Relaxed surfaces of NiInO3 (Pnma)

Miller indices refer to the conventional cell with roughly a = 5.4 Å, b = 7.7 Å, c = 5.1 Å. A slab's termination, or an adsorbate's site, needn't be the most stable one. Unless it was free, the lattice is the bulk crystal's, which may come from another functional.

A (121) slab (12 In, 12 Ni and 36 O atoms, net moment 1.7 μB), relaxed in r2SCAN:
60
Lattice="7.3533 0 0 -0.3901 10.469 0 0 0 21.804" pbc="T T F"
O 3.596 1.721 7.342
O 6.629 9.089 7.295
O 7.197 3.434 7.445
O 3.802 6.883 7.367
O 1.902 4.951 7.607
In 1.874 2.792 8.001
O 1.704 9.889 8.055
In 5.355 2.761 8.192
Ni 0.131 5.113 8.196
Ni 3.849 0.152 8.319
Ni 3.61 5.328 8.335
In 2.133 7.839 8.296
Ni -0.162 10.402 8.298
O 5.756 0.645 8.448
In 5.535 7.667 8.383
O 5.567 5.26 8.653
O 0.277 6.923 8.688
O 3.502 3.662 9.153
O 3.907 8.991 9.155
O 0.879 1.458 9.299
O 2.977 6.489 9.822
O 0.462 4.347 9.981
O 3.642 0.982 10.148
O 6.983 9.572 10.059
O 5.69 2.673 10.343
In 5.666 0.315 10.636
O 5.589 7.338 10.602
In 1.803 0.261 10.933
Ni 0.195 2.743 10.902
Ni 3.872 2.743 10.902
In 5.94 5.226 10.871
Ni 0 7.978 10.902
Ni 3.677 7.978 10.902
In 2.077 5.171 11.168
O 1.764 8.618 11.202
O 2.054 2.814 11.461
O 4.102 4.505 11.656
O 0.37 6.384 11.745
O 7.281 1.139 11.823
O 4.377 9.467 11.982
O 6.865 4.029 12.505
O 3.446 6.964 12.649
O 4.241 1.825 12.651
O -0.277 9.033 13.116
O 2.177 0.227 13.151
O 1.987 4.842 13.356
In 1.818 8.289 13.421
Ni 4.133 0.159 13.469
Ni 3.894 5.335 13.485
Ni 0.162 5.554 13.506
In 5.22 8.116 13.508
Ni 0.259 0.373 13.608
In 2.388 2.726 13.612
O 5.65 6.067 13.749
In 5.87 2.694 13.803
O 5.841 0.535 14.197
O 0.546 2.053 14.359
O 3.552 9.073 14.437
O 4.148 3.766 14.462
O 0.724 6.867 14.509

A (121) slab with OH added as an adsorbate (1 H, 12 In, 12 Ni and 37 O atoms, net moment 2.9 μB), relaxed in r2SCAN with the first 35 atoms held:
62
Lattice="7.3533 0 0 -0.3901 10.469 0 0 0 21.804" pbc="T T F"
O 6.629 9.089 6.045
O 3.596 1.721 6.092
O 3.802 6.883 6.117
O 7.197 3.434 6.195
O 1.902 4.951 6.357
In 1.874 2.792 6.751
O 1.704 9.889 6.805
In 5.355 2.761 6.942
Ni 0.131 5.113 6.946
In 2.133 7.839 7.046
Ni -0.162 10.402 7.048
Ni 3.849 0.152 7.069
Ni 3.61 5.328 7.085
In 5.535 7.667 7.133
O 5.756 0.645 7.198
O 5.567 5.26 7.403
O 0.277 6.923 7.438
O 3.502 3.662 7.903
O 3.907 8.991 7.905
O 0.879 1.458 8.049
O 2.977 6.489 8.572
O 0.462 4.347 8.731
O 6.983 9.572 8.809
O 3.642 0.982 8.898
O 5.69 2.673 9.093
In 5.666 0.315 9.386
O 5.589 7.338 9.352
In 5.94 5.226 9.621
In 1.803 0.261 9.683
Ni 0.195 2.743 9.652
Ni 3.872 2.743 9.652
Ni 0 7.978 9.652
Ni 3.677 7.978 9.652
In 2.077 5.171 9.918
O 1.764 8.618 9.952
O 2.063 2.798 10.248
O 4.1 4.517 10.394
O 0.381 6.386 10.49
O 7.286 1.137 10.556
O 4.334 9.581 10.832
O 6.866 4.033 11.248
O 4.277 1.841 11.363
O 3.456 6.997 11.399
O 2.18 0.099 11.83
O -0.295 9.012 11.825
O 2.004 4.835 12.118
In 1.814 8.281 12.148
Ni 3.928 5.367 12.211
Ni 0.176 5.551 12.25
Ni 4.103 0.198 12.279
Ni 0.257 0.35 12.309
In 5.204 8.143 12.27
In 2.446 2.722 12.474
O 5.67 6.1 12.466
In 5.873 2.691 12.575
O 5.87 0.492 12.92
O 0.527 2.027 13.072
O 4.225 3.864 13.183
O 3.533 9.077 13.225
O 0.737 6.865 13.257
O 3.544 1.255 13.724
H 3.122 0.644 14.341

A (121) slab (12 In, 12 Ni and 36 O atoms, net moment 2 μB), relaxed in HSE06+D4 with the first 35 atoms held:
60
Lattice="7.3533 0 0 -0.3901 10.469 0 0 0 21.804" pbc="T T F"
O 6.629 9.089 6.045
O 3.596 1.721 6.092
O 3.802 6.883 6.117
O 7.197 3.434 6.195
O 1.902 4.951 6.357
In 1.874 2.792 6.751
O 1.704 9.889 6.805
In 5.355 2.761 6.942
Ni 0.131 5.113 6.946
In 2.133 7.839 7.046
Ni -0.162 10.402 7.048
Ni 3.849 0.152 7.069
Ni 3.61 5.328 7.085
In 5.535 7.667 7.133
O 5.756 0.645 7.198
O 5.567 5.26 7.403
O 0.277 6.923 7.438
O 3.502 3.662 7.903
O 3.907 8.991 7.905
O 0.879 1.458 8.049
O 2.977 6.489 8.572
O 0.462 4.347 8.731
O 6.983 9.572 8.809
O 3.642 0.982 8.898
O 5.69 2.673 9.093
In 5.666 0.315 9.386
O 5.589 7.338 9.352
In 5.94 5.226 9.621
In 1.803 0.261 9.683
Ni 0.195 2.743 9.652
Ni 3.872 2.743 9.652
Ni 0 7.978 9.652
Ni 3.677 7.978 9.652
In 2.077 5.171 9.918
O 1.764 8.618 9.952
O 2.041 2.842 10.223
O 4.103 4.485 10.41
O 0.379 6.392 10.507
O 7.278 1.159 10.574
O 4.398 9.521 10.775
O 6.833 4.077 11.307
O 4.206 1.821 11.476
O 3.458 6.958 11.471
O 2.172 0.192 11.906
O -0.245 9.003 12.028
O 1.968 4.866 12.137
In 1.868 8.357 12.107
Ni 3.904 5.342 12.247
Ni 0.123 5.543 12.245
In 5.208 8.145 12.216
Ni 4.145 0.172 12.262
In 2.394 2.761 12.345
Ni 0.288 0.377 12.399
In 5.864 2.682 12.536
O 5.672 6.102 12.517
O 5.87 0.58 12.979
O 0.578 2.067 13.084
O 4.163 3.796 13.201
O 3.566 9.084 13.194
O 0.815 6.828 13.265

A (121) slab with OH added as an adsorbate (1 H, 12 In, 12 Ni and 37 O atoms, net moment 3 μB), relaxed in HSE06+D4 with the first 35 atoms held:
62
Lattice="7.3533 0 0 -0.3901 10.469 0 0 0 21.804" pbc="T T F"
O 6.629 9.089 6.045
O 3.596 1.721 6.092
O 3.802 6.883 6.117
O 7.197 3.434 6.195
O 1.902 4.951 6.357
In 1.874 2.792 6.751
O 1.704 9.889 6.805
In 5.355 2.761 6.942
Ni 0.131 5.113 6.946
In 2.133 7.839 7.046
Ni -0.162 10.402 7.048
Ni 3.849 0.152 7.069
Ni 3.61 5.328 7.085
In 5.535 7.667 7.133
O 5.756 0.645 7.198
O 5.567 5.26 7.403
O 0.277 6.923 7.438
O 3.502 3.662 7.903
O 3.907 8.991 7.905
O 0.879 1.458 8.049
O 2.977 6.489 8.572
O 0.462 4.347 8.731
O 6.983 9.572 8.809
O 3.642 0.982 8.898
O 5.69 2.673 9.093
In 5.666 0.315 9.386
O 5.589 7.338 9.352
In 5.94 5.226 9.621
In 1.803 0.261 9.683
Ni 0.195 2.743 9.652
Ni 3.872 2.743 9.652
Ni 0 7.978 9.652
Ni 3.677 7.978 9.652
In 2.077 5.171 9.918
O 1.764 8.618 9.952
O 2.055 2.824 10.261
O 4.101 4.508 10.401
O 0.393 6.397 10.504
O 7.282 1.148 10.553
O 4.356 9.637 10.885
O 6.831 4.083 11.293
O 4.269 1.824 11.416
O 3.47 6.997 11.463
O 2.196 0.119 11.83
O -0.26 8.991 11.981
O 1.975 4.848 12.148
In 1.861 8.34 12.089
Ni 3.934 5.369 12.221
Ni 0.136 5.535 12.238
In 5.193 8.167 12.245
Ni 4.114 0.22 12.312
Ni 0.27 0.356 12.341
In 2.444 2.727 12.446
In 5.86 2.682 12.548
O 5.689 6.13 12.501
O 5.861 0.522 12.953
O 0.525 2.039 13.041
O 4.224 3.871 13.166
O 3.534 9.097 13.224
O 0.841 6.81 13.265
O 3.523 1.251 13.732
H 3.113 0.633 14.346

A (121) slab (16 In, 16 Ni and 48 O atoms, net moment 15.5 μB), relaxed in RPBE with the first 32 atoms held:
80
Lattice="7.4632 0 0 -0.3015 10.761 0 0 0 24.7078" pbc="T T F"
O 5.743 2.859 10.399
In 5.679 0.544 10.776
In 1.762 0.41 10.915
O 5.603 7.774 10.883
Ni 0.151 3.01 11.01
Ni 3.882 3.01 11.01
Ni 0 8.39 11.01
Ni 3.732 8.39 11.01
In 6.002 5.609 11.104
O 1.861 9.006 11.137
In 2.086 5.475 11.243
O 2.022 3.161 11.621
O 4.122 4.869 11.874
O 7.354 1.328 11.991
O 0.411 6.72 11.979
O 4.387 9.973 12.162
O 6.959 4.223 12.546
O 4.293 2.107 12.717
O 3.471 7.476 12.729
O -0.24 9.327 12.834
O 2.162 0.275 13.087
In 1.797 8.721 13.464
O 2.022 5.19 13.571
In 5.343 8.588 13.603
Ni 0.302 0.426 13.698
Ni 4.033 0.426 13.698
Ni 0.151 5.806 13.698
Ni 3.882 5.806 13.698
In 2.421 3.025 13.793
O 5.743 6.423 13.825
In 5.968 2.892 13.931
O 5.904 0.577 14.309
O 6.741 9.438 7.309
O 3.578 1.896 7.363
O 3.79 7.206 7.405
O 7.201 3.752 7.484
O 1.89 5.223 7.704
In 1.846 3.036 8.045
O 1.743 10.322 8.049
In 5.396 2.91 8.222
Ni 0.122 0.053 8.32
Ni 0.076 5.438 8.302
In 2.125 8.237 8.34
Ni 3.815 0.297 8.384
Ni 3.641 5.644 8.427
In 5.61 8.034 8.414
O 5.751 0.772 8.505
O 5.602 5.756 8.82
O 0.282 7.268 8.834
O 3.563 3.913 9.223
O 3.962 9.351 9.24
O 0.82 1.677 9.342
O 3.03 6.874 9.944
O 0.39 4.68 10.101
O 7.089 10.022 10.122
O 3.633 1.196 10.226
O 0.551 2.24 14.482
O 4.256 4.174 14.586
O 3.493 9.517 14.607
O 0.852 7.322 14.764
O 3.364 1.758 15.365
O -0.08 4.845 15.468
O 0.32 10.284 15.485
O 3.601 6.928 15.874
O 5.743 8.44 15.888
O 5.896 2.663 16.203
Ni 0.369 3.139 16.324
In 5.736 6.163 16.294
Ni 0.241 8.553 16.281
Ni 4.062 3.382 16.388
In 1.757 5.959 16.367
Ni 3.806 8.758 16.406
In 6.251 0.526 16.486
In 2.337 0.4 16.663
O 2.14 3.874 16.659
O 1.992 8.973 17.003
O 4.144 10.444 17.224
O 0.606 1.539 17.345
O 0.092 6.99 17.303
O 4.604 4.758 17.398

A (121) slab with O added as an adsorbate (16 In, 16 Ni and 49 O atoms, net moment 2.5 μB), relaxed in RPBE with the first 40 atoms held:
81
Lattice="7.4632 0 0 -0.3015 10.761 0 0 0 24.7078" pbc="T T F"
O 3.578 1.896 6.113
O 6.741 9.438 6.059
O 7.201 3.752 6.234
O 3.79 7.206 6.155
O 1.89 5.223 6.454
In 1.846 3.036 6.795
O 1.743 10.322 6.799
In 5.396 2.91 6.972
Ni 0.122 0.053 7.07
Ni 3.815 0.297 7.134
Ni 0.076 5.438 7.052
In 2.125 8.237 7.09
Ni 3.641 5.644 7.177
In 5.61 8.034 7.164
O 5.751 0.772 7.255
O 5.602 5.756 7.57
O 0.282 7.268 7.584
O 3.563 3.913 7.973
O 3.962 9.351 7.99
O 0.82 1.677 8.092
O 3.03 6.874 8.694
O 0.39 4.68 8.851
O 7.089 10.022 8.872
O 3.633 1.196 8.976
O 5.743 2.859 9.149
In 5.679 0.544 9.526
O 5.603 7.774 9.633
In 1.762 0.41 9.665
Ni 0.151 3.01 9.76
Ni 3.882 3.01 9.76
Ni 0 8.39 9.76
Ni 3.732 8.39 9.76
In 6.002 5.609 9.854
O 1.861 9.006 9.887
In 2.086 5.475 9.993
O 2.022 3.161 10.371
O 4.122 4.869 10.624
O 7.354 1.328 10.741
O 0.411 6.72 10.729
O 4.387 9.973 10.912
O 6.943 4.291 11.381
O 4.307 2.128 11.491
O 3.492 7.505 11.503
O -0.248 9.386 11.589
O 2.177 0.366 11.814
In 1.799 8.795 12.241
O 2.016 5.21 12.294
Ni 0.31 0.449 12.446
Ni 4.067 0.451 12.448
Ni 3.892 5.829 12.415
In 5.364 8.621 12.4
Ni 0.143 5.829 12.485
In 2.447 3.034 12.551
In 5.944 2.926 12.727
O 5.726 6.459 12.684
O 5.944 0.577 13.127
O 0.544 2.263 13.23
O 3.535 9.549 13.35
O 4.253 4.219 13.351
O 0.837 7.398 13.562
O 0.654 10.187 13.93
O 3.323 1.807 14.172
O -0.086 4.912 14.223
O 5.735 8.49 14.596
O 3.615 6.953 14.672
O 5.871 2.66 14.982
Ni 0.395 3.22 15.028
Ni 0.169 8.659 15.048
In 5.709 6.205 15.058
Ni 4.034 3.391 15.153
In 1.719 6.09 15.155
Ni 3.775 8.79 15.151
In 6.21 0.524 15.418
O 2.127 3.983 15.38
In 2.223 0.368 15.525
O 2.018 8.875 15.75
O 0.647 1.725 16.03
O 3.984 10.483 15.975
O 0.003 7.056 16.075
O 4.615 4.742 16.157
O -0.249 9.888 16.345

A (121) slab with O added as an adsorbate (16 In, 16 Ni and 49 O atoms, net moment 4.3 μB), relaxed in RPBE with the first 40 atoms held:
81
Lattice="7.4632 0 0 -0.3015 10.761 0 0 0 24.7078" pbc="T T F"
O 3.578 1.896 6.113
O 6.741 9.438 6.059
O 7.201 3.752 6.234
O 3.79 7.206 6.155
O 1.89 5.223 6.454
In 1.846 3.036 6.795
O 1.743 10.322 6.799
In 5.396 2.91 6.972
Ni 0.122 0.053 7.07
Ni 3.815 0.297 7.134
Ni 0.076 5.438 7.052
In 2.125 8.237 7.09
Ni 3.641 5.644 7.177
In 5.61 8.034 7.164
O 5.751 0.772 7.255
O 5.602 5.756 7.57
O 0.282 7.268 7.584
O 3.563 3.913 7.973
O 3.962 9.351 7.99
O 0.82 1.677 8.092
O 3.03 6.874 8.694
O 0.39 4.68 8.851
O 7.089 10.022 8.872
O 3.633 1.196 8.976
O 5.743 2.859 9.149
In 5.679 0.544 9.526
O 5.603 7.774 9.633
In 1.762 0.41 9.665
Ni 0.151 3.01 9.76
Ni 3.882 3.01 9.76
Ni 0 8.39 9.76
Ni 3.732 8.39 9.76
In 6.002 5.609 9.854
O 1.861 9.006 9.887
In 2.086 5.475 9.993
O 2.022 3.161 10.371
O 4.122 4.869 10.624
O 7.354 1.328 10.741
O 0.411 6.72 10.729
O 4.387 9.973 10.912
O 6.94 4.304 11.38
O 4.239 2.164 11.478
O 3.523 7.52 11.502
O -0.249 9.355 11.678
O 2.144 0.276 11.836
In 1.791 8.71 12.216
O 2.038 5.238 12.344
Ni 0.292 0.448 12.448
Ni 4.003 0.459 12.415
Ni 3.934 5.846 12.4
Ni 0.158 5.855 12.548
In 5.335 8.684 12.503
In 2.399 3.087 12.583
In 5.942 2.929 12.671
O 5.753 6.529 12.801
O 5.873 0.645 13.004
O 0.523 2.275 13.246
O 4.324 4.27 13.408
O 3.451 9.573 13.39
O 0.906 7.352 13.677
O 3.363 1.718 14.025
O 0.379 10.357 14.175
O -0.061 4.919 14.395
O 5.707 8.934 14.739
O 3.708 7.048 14.77
O 5.863 2.649 14.967
In 5.574 5.936 15.023
Ni 0.305 3.151 15.116
Ni 4.027 3.262 15.14
In 1.954 5.9 15.114
Ni 0.189 8.673 15.051
In 6.189 0.481 15.198
O 2.129 3.777 15.225
Ni 3.767 8.892 15.259
In 2.296 0.472 15.44
O 1.936 9.047 15.821
O 4.017 10.592 16.048
O 0.538 1.548 16.087
O 4.415 4.656 16.208
O 7.164 7.305 16.251
O 0.731 6.549 16.803

A (121) slab with O added as an adsorbate (16 In, 16 Ni and 49 O atoms, net moment 4.3 μB), relaxed in RPBE with the first 40 atoms held:
81
Lattice="7.4632 0 0 -0.3015 10.761 0 0 0 24.7078" pbc="T T F"
O 3.578 1.896 6.113
O 6.741 9.438 6.059
O 7.201 3.752 6.234
O 3.79 7.206 6.155
O 1.89 5.223 6.454
In 1.846 3.036 6.795
O 1.743 10.322 6.799
In 5.396 2.91 6.972
Ni 0.122 0.053 7.07
Ni 3.815 0.297 7.134
Ni 0.076 5.438 7.052
In 2.125 8.237 7.09
Ni 3.641 5.644 7.177
In 5.61 8.034 7.164
O 5.751 0.772 7.255
O 5.602 5.756 7.57
O 0.282 7.268 7.584
O 3.563 3.913 7.973
O 3.962 9.351 7.99
O 0.82 1.677 8.092
O 3.03 6.874 8.694
O 0.39 4.68 8.851
O 7.089 10.022 8.872
O 3.633 1.196 8.976
O 5.743 2.859 9.149
In 5.679 0.544 9.526
O 5.603 7.774 9.633
In 1.762 0.41 9.665
Ni 0.151 3.01 9.76
Ni 3.882 3.01 9.76
Ni 0 8.39 9.76
Ni 3.732 8.39 9.76
In 6.002 5.609 9.854
O 1.861 9.006 9.887
In 2.086 5.475 9.993
O 2.022 3.161 10.371
O 4.122 4.869 10.624
O 7.354 1.328 10.741
O 0.411 6.72 10.729
O 4.387 9.973 10.912
O 6.954 4.272 11.35
O 4.249 2.171 11.473
O 3.531 7.52 11.514
O -0.248 9.378 11.653
O 2.137 0.312 11.844
In 1.798 8.748 12.206
O 2.04 5.237 12.307
Ni 4.005 0.456 12.422
In 5.331 8.641 12.401
Ni 0.284 0.454 12.46
Ni 0.18 5.839 12.51
Ni 3.928 5.857 12.461
In 2.428 3.086 12.558
In 5.952 2.946 12.698
O 5.788 6.485 12.748
O 5.877 0.672 13.01
O 0.559 2.281 13.256
O 4.298 4.244 13.406
O 3.359 9.594 13.463
O 0.902 7.416 13.621
O 3.371 1.821 14.121
O 0.352 10.341 14.235
O -0.022 4.855 14.29
O 5.683 8.881 14.544
O 3.754 6.858 14.575
O 5.89 2.665 14.982
Ni 0.387 3.162 15.107
In 5.697 5.956 15.065
Ni 0.021 8.624 15.06
In 6.184 0.512 15.197
Ni 4.026 3.36 15.2
In 1.745 6.084 15.188
Ni 3.938 8.664 15.239
In 2.349 0.44 15.371
O 2.134 3.942 15.445
O -0.185 7.038 16.018
O 4.043 10.424 16.009
O 0.614 1.574 16.079
O 1.421 9.118 16.236
O 4.577 4.649 16.285
O 2.48 8.201 16.287

A (121) slab with O2H added as an adsorbate (1 H, 16 In, 16 Ni and 50 O atoms, net moment 3.4 μB), relaxed in RPBE with the first 40 atoms held:
83
Lattice="7.4632 0 0 -0.3015 10.761 0 0 0 24.7078" pbc="T T F"
O 3.578 1.896 6.113
O 6.741 9.438 6.059
O 7.201 3.752 6.234
O 3.79 7.206 6.155
O 1.89 5.223 6.454
In 1.846 3.036 6.795
O 1.743 10.322 6.799
In 5.396 2.91 6.972
Ni 0.122 0.053 7.07
Ni 3.815 0.297 7.134
Ni 0.076 5.438 7.052
In 2.125 8.237 7.09
Ni 3.641 5.644 7.177
In 5.61 8.034 7.164
O 5.751 0.772 7.255
O 5.602 5.756 7.57
O 0.282 7.268 7.584
O 3.563 3.913 7.973
O 3.962 9.351 7.99
O 0.82 1.677 8.092
O 3.03 6.874 8.694
O 0.39 4.68 8.851
O 7.089 10.022 8.872
O 3.633 1.196 8.976
O 5.743 2.859 9.149
In 5.679 0.544 9.526
O 5.603 7.774 9.633
In 1.762 0.41 9.665
Ni 0.151 3.01 9.76
Ni 3.882 3.01 9.76
Ni 0 8.39 9.76
Ni 3.732 8.39 9.76
In 6.002 5.609 9.854
O 1.861 9.006 9.887
In 2.086 5.475 9.993
O 2.022 3.161 10.371
O 4.122 4.869 10.624
O 7.354 1.328 10.741
O 0.411 6.72 10.729
O 4.387 9.973 10.912
O 6.952 4.288 11.356
O 4.254 2.154 11.482
O 3.517 7.523 11.491
O -0.251 9.397 11.655
O 2.145 0.289 11.877
In 1.819 8.757 12.185
O 2.012 5.252 12.29
Ni 4.031 0.474 12.443
In 5.362 8.629 12.425
Ni 0.271 0.474 12.467
Ni 0.163 5.855 12.507
Ni 3.893 5.881 12.463
In 2.415 3.092 12.552
In 5.94 2.979 12.692
O 5.757 6.48 12.718
O 5.88 0.688 13.04
O 0.547 2.32 13.261
O 4.232 4.243 13.348
O 3.499 9.558 13.416
O 0.848 7.417 13.538
O 3.369 1.863 14.137
O 0.271 10.411 14.25
O -0.043 4.971 14.302
O 3.605 6.963 14.42
O 5.755 8.552 14.642
O 5.904 2.768 14.958
Ni 0.227 8.681 15.03
Ni 0.378 3.268 15.094
In 5.712 6.308 15.147
In 6.233 0.64 15.238
Ni 4.058 3.463 15.153
In 1.793 6.093 15.197
Ni 3.812 8.803 15.181
In 2.323 0.52 15.4
O 2.14 3.98 15.444
O 1.945 9.12 15.745
O 4.127 10.548 15.954
O 0.606 1.665 16.097
O 0.096 7.14 16.084
O 4.621 4.805 16.162
O 4.178 7.909 16.828
O 3.025 7.18 17.264
H 2.399 7.915 17.463

A (121) slab with O2H added as an adsorbate (1 H, 16 In, 16 Ni and 50 O atoms, net moment 3.3 μB), relaxed in RPBE with the first 40 atoms held:
83
Lattice="7.4632 0 0 -0.3015 10.761 0 0 0 24.7078" pbc="T T F"
O 3.578 1.896 6.113
O 6.741 9.438 6.059
O 7.201 3.752 6.234
O 3.79 7.206 6.155
O 1.89 5.223 6.454
In 1.846 3.036 6.795
O 1.743 10.322 6.799
In 5.396 2.91 6.972
Ni 0.122 0.053 7.07
Ni 3.815 0.297 7.134
Ni 0.076 5.438 7.052
In 2.125 8.237 7.09
Ni 3.641 5.644 7.177
In 5.61 8.034 7.164
O 5.751 0.772 7.255
O 5.602 5.756 7.57
O 0.282 7.268 7.584
O 3.563 3.913 7.973
O 3.962 9.351 7.99
O 0.82 1.677 8.092
O 3.03 6.874 8.694
O 0.39 4.68 8.851
O 7.089 10.022 8.872
O 3.633 1.196 8.976
O 5.743 2.859 9.149
In 5.679 0.544 9.526
O 5.603 7.774 9.633
In 1.762 0.41 9.665
Ni 0.151 3.01 9.76
Ni 3.882 3.01 9.76
Ni 0 8.39 9.76
Ni 3.732 8.39 9.76
In 6.002 5.609 9.854
O 1.861 9.006 9.887
In 2.086 5.475 9.993
O 2.022 3.161 10.371
O 4.122 4.869 10.624
O 7.354 1.328 10.741
O 0.411 6.72 10.729
O 4.387 9.973 10.912
O 6.954 4.267 11.336
O 4.268 2.158 11.477
O 3.519 7.52 11.519
O -0.249 9.393 11.654
O 2.154 0.307 11.865
In 1.813 8.78 12.201
O 2.035 5.265 12.311
Ni 4.047 0.47 12.425
Ni 3.92 5.845 12.403
In 5.368 8.65 12.45
Ni 0.283 0.474 12.481
Ni 0.146 5.861 12.504
In 2.43 3.097 12.557
In 5.954 2.952 12.698
O 5.726 6.484 12.728
O 5.897 0.664 13.073
O 0.557 2.326 13.259
O 4.268 4.254 13.342
O 3.508 9.585 13.383
O 0.871 7.557 13.672
O 3.374 1.878 14.134
O -0.045 4.974 14.269
O 0.33 10.417 14.256
O 5.74 8.524 14.666
O 3.624 7.046 14.846
O 5.917 2.747 14.97
Ni 0.401 3.282 15.074
In 5.744 6.268 15.099
Ni 4.08 3.46 15.155
In 1.755 6.102 15.154
Ni 0.216 8.699 15.16
Ni 3.794 8.878 15.218
In 6.298 0.613 15.338
O 2.165 4.01 15.409
In 2.337 0.537 15.452
O 2.008 9.093 15.825
O 4.09 10.601 15.958
O 0.662 1.752 16.088
O 0.089 7.068 16.141
O 4.657 4.797 16.181
O 6.852 9.617 16.692
O 0.284 10.025 17.729
H 0.516 9.152 18.113

A (121) slab with O2H added as an adsorbate (1 H, 16 In, 16 Ni and 50 O atoms, net moment 3.3 μB), relaxed in RPBE with the first 40 atoms held:
83
Lattice="7.4632 0 0 -0.3015 10.761 0 0 0 24.7078" pbc="T T F"
O 3.578 1.896 6.113
O 6.741 9.438 6.059
O 7.201 3.752 6.234
O 3.79 7.206 6.155
O 1.89 5.223 6.454
In 1.846 3.036 6.795
O 1.743 10.322 6.799
In 5.396 2.91 6.972
Ni 0.122 0.053 7.07
Ni 3.815 0.297 7.134
Ni 0.076 5.438 7.052
In 2.125 8.237 7.09
Ni 3.641 5.644 7.177
In 5.61 8.034 7.164
O 5.751 0.772 7.255
O 5.602 5.756 7.57
O 0.282 7.268 7.584
O 3.563 3.913 7.973
O 3.962 9.351 7.99
O 0.82 1.677 8.092
O 3.03 6.874 8.694
O 0.39 4.68 8.851
O 7.089 10.022 8.872
O 3.633 1.196 8.976
O 5.743 2.859 9.149
In 5.679 0.544 9.526
O 5.603 7.774 9.633
In 1.762 0.41 9.665
Ni 0.151 3.01 9.76
Ni 3.882 3.01 9.76
Ni 0 8.39 9.76
Ni 3.732 8.39 9.76
In 6.002 5.609 9.854
O 1.861 9.006 9.887
In 2.086 5.475 9.993
O 2.022 3.161 10.371
O 4.122 4.869 10.624
O 7.354 1.328 10.741
O 0.411 6.72 10.729
O 4.387 9.973 10.912
O 6.949 4.258 11.342
O 4.272 2.15 11.475
O 3.51 7.515 11.502
O -0.241 9.379 11.649
O 2.159 0.306 11.84
In 1.786 8.749 12.217
O 2.03 5.24 12.3
Ni 4.033 0.448 12.425
In 5.362 8.655 12.445
Ni 0.319 0.438 12.474
Ni 0.144 5.823 12.492
Ni 3.914 5.862 12.451
In 2.437 3.088 12.561
In 5.959 2.907 12.7
O 5.757 6.489 12.72
O 5.923 0.598 13.062
O 0.565 2.266 13.237
O 4.297 4.232 13.373
O 3.458 9.547 13.372
O 0.815 7.42 13.61
O 3.365 1.8 14.1
O -0.084 4.853 14.216
O 0.527 10.227 14.25
O 3.724 6.863 14.512
O 5.717 8.817 14.646
O 5.866 2.597 14.972
Ni 0.345 3.178 15.041
In 5.691 6.014 15.047
Ni 0.198 8.533 15.131
Ni 3.759 8.683 15.136
Ni 4.043 3.345 15.154
In 1.758 6.075 15.178
In 6.24 0.372 15.286
O 2.119 3.945 15.349
In 2.306 0.502 15.454
O 2.037 8.342 15.821
O 0.588 1.659 16.026
O 3.904 10.39 15.988
O -0.118 6.908 16.054
O 4.573 4.661 16.222
O 7.11 9.547 16.71
H 1.368 9.261 17.441
O 0.814 10.082 17.389

A (121) slab (16 In, 16 Ni and 48 O atoms, net moment 8.1 μB), relaxed in RPBE with the first 40 atoms held:
80
Lattice="7.4632 0 0 -0.3015 10.761 0 0 0 24.7078" pbc="T T F"
O 3.578 1.896 6.113
O 6.741 9.438 6.059
O 7.201 3.752 6.234
O 3.79 7.206 6.155
O 1.89 5.223 6.454
In 1.846 3.036 6.795
O 1.743 10.322 6.799
In 5.396 2.91 6.972
Ni 0.122 0.053 7.07
Ni 3.815 0.297 7.134
Ni 0.076 5.438 7.052
In 2.125 8.237 7.09
Ni 3.641 5.644 7.177
In 5.61 8.034 7.164
O 5.751 0.772 7.255
O 5.602 5.756 7.57
O 0.282 7.268 7.584
O 3.563 3.913 7.973
O 3.962 9.351 7.99
O 0.82 1.677 8.092
O 3.03 6.874 8.694
O 0.39 4.68 8.851
O 7.089 10.022 8.872
O 3.633 1.196 8.976
O 5.743 2.859 9.149
In 5.679 0.544 9.526
O 5.603 7.774 9.633
In 1.762 0.41 9.665
Ni 0.151 3.01 9.76
Ni 3.882 3.01 9.76
Ni 0 8.39 9.76
Ni 3.732 8.39 9.76
In 6.002 5.609 9.854
O 1.861 9.006 9.887
In 2.086 5.475 9.993
O 2.022 3.161 10.371
O 4.122 4.869 10.624
O 7.354 1.328 10.741
O 0.411 6.72 10.729
O 4.387 9.973 10.912
O 6.956 4.314 11.363
O 4.244 2.197 11.515
O 3.534 7.553 11.545
O -0.247 9.434 11.67
O 2.158 0.332 11.877
In 1.825 8.816 12.189
O 2.037 5.294 12.289
Ni 4.044 0.513 12.418
Ni 3.906 5.91 12.423
Ni 0.273 0.53 12.487
Ni 0.175 5.912 12.52
In 5.371 8.702 12.472
In 2.416 3.134 12.561
In 5.934 3.04 12.708
O 5.712 6.55 12.791
O 5.87 0.761 13.058
O 0.549 2.385 13.289
O 4.23 4.326 13.346
O 3.513 9.661 13.396
O 0.878 7.511 13.577
O 3.356 2.019 14.235
O -0.02 5.07 14.313
O 0.282 10.523 14.294
O 5.755 8.672 14.723
O 3.612 7.183 14.924
O 5.906 2.892 14.961
Ni 0.379 3.383 15.119
In 5.748 6.407 15.126
Ni 0.243 8.804 15.096
Ni 4.036 3.607 15.189
In 1.755 6.215 15.221
In 6.238 0.769 15.264
Ni 3.799 9.012 15.264
In 2.313 0.661 15.478
O 2.135 4.115 15.521
O 1.977 9.259 15.828
O 4.14 10.711 16.021
O 0.585 1.795 16.146
O 0.088 7.252 16.134
O 4.647 4.943 16.194
